Relaxed structures from a DFT study of one Ru atom on free-standing monolayer h-BN with a single B vacancy, at 6% biaxial tension

They can include metastable forms and reference structures, such as a clean host or a free molecule. Learned potentials proposed many of the starting structures, and made any amorphous part.

A slab (B35N36Ru, net moment 3 μB), relaxed in r2SCAN+rVV10:
72
Lattice="15.8962 0 0 -7.9481 13.7665 0 0 0 14" pbc="T T F"
B 7.947 0.001 6.558
N 2.663 1.539 6.612
N 5.311 1.532 6.57
N 7.947 1.531 6.562
N 10.583 1.532 6.569
N 13.23 1.539 6.612
B 3.983 2.301 6.583
B 6.627 2.298 6.565
B 9.267 2.298 6.565
B 11.911 2.301 6.583
B -1.348 2.388 6.605
B 1.345 2.388 6.606
N 3.981 3.835 6.569
N 6.625 3.826 6.567
N 9.268 3.826 6.567
N 11.913 3.835 6.569
N -1.348 3.894 6.557
N 1.345 3.894 6.558
B -2.667 4.623 6.557
B -0.001 4.636 6.556
B 2.665 4.623 6.558
B 5.302 4.591 6.565
B 7.947 4.589 6.566
B 10.591 4.591 6.565
N -2.657 6.137 6.556
N -0.001 6.146 6.554
N 2.654 6.137 6.556
N 5.299 6.118 6.562
N 7.947 6.115 6.566
N 10.595 6.118 6.562
B -1.328 6.897 6.553
B 1.325 6.897 6.553
B 3.973 6.883 6.558
B 6.623 6.878 6.565
B 9.271 6.878 6.565
B 11.92 6.883 6.558
N -3.962 8.399 6.556
N -1.322 8.415 6.553
N 1.319 8.415 6.553
N 3.96 8.399 6.555
N 6.617 8.401 6.569
N 9.277 8.401 6.569
B -5.279 9.146 6.557
B 5.276 9.147 6.557
B -2.64 9.169 6.553
B -0.001 9.178 6.553
B 2.638 9.169 6.553
B 7.947 9.166 6.583
N -5.251 10.654 6.557
N -2.627 10.694 6.554
N -0.001 10.703 6.553
N 2.625 10.694 6.553
N 5.248 10.654 6.557
N 7.947 10.69 6.612
B -6.554 11.407 6.606
B -3.935 11.449 6.556
B 3.932 11.449 6.556
B 6.552 11.407 6.606
B -1.313 11.467 6.553
B 1.311 11.467 6.553
N -3.904 12.986 6.558
N -1.307 12.998 6.556
N 1.304 12.998 6.556
N 3.902 12.986 6.557
B -5.208 13.739 6.606
B 5.206 13.739 6.605
B -2.613 13.764 6.558
B 2.61 13.764 6.557
N -0.001 1.778 6.69
N -6.41 12.878 6.691
N 6.407 12.878 6.691
Ru -0.001 0.001 7.447
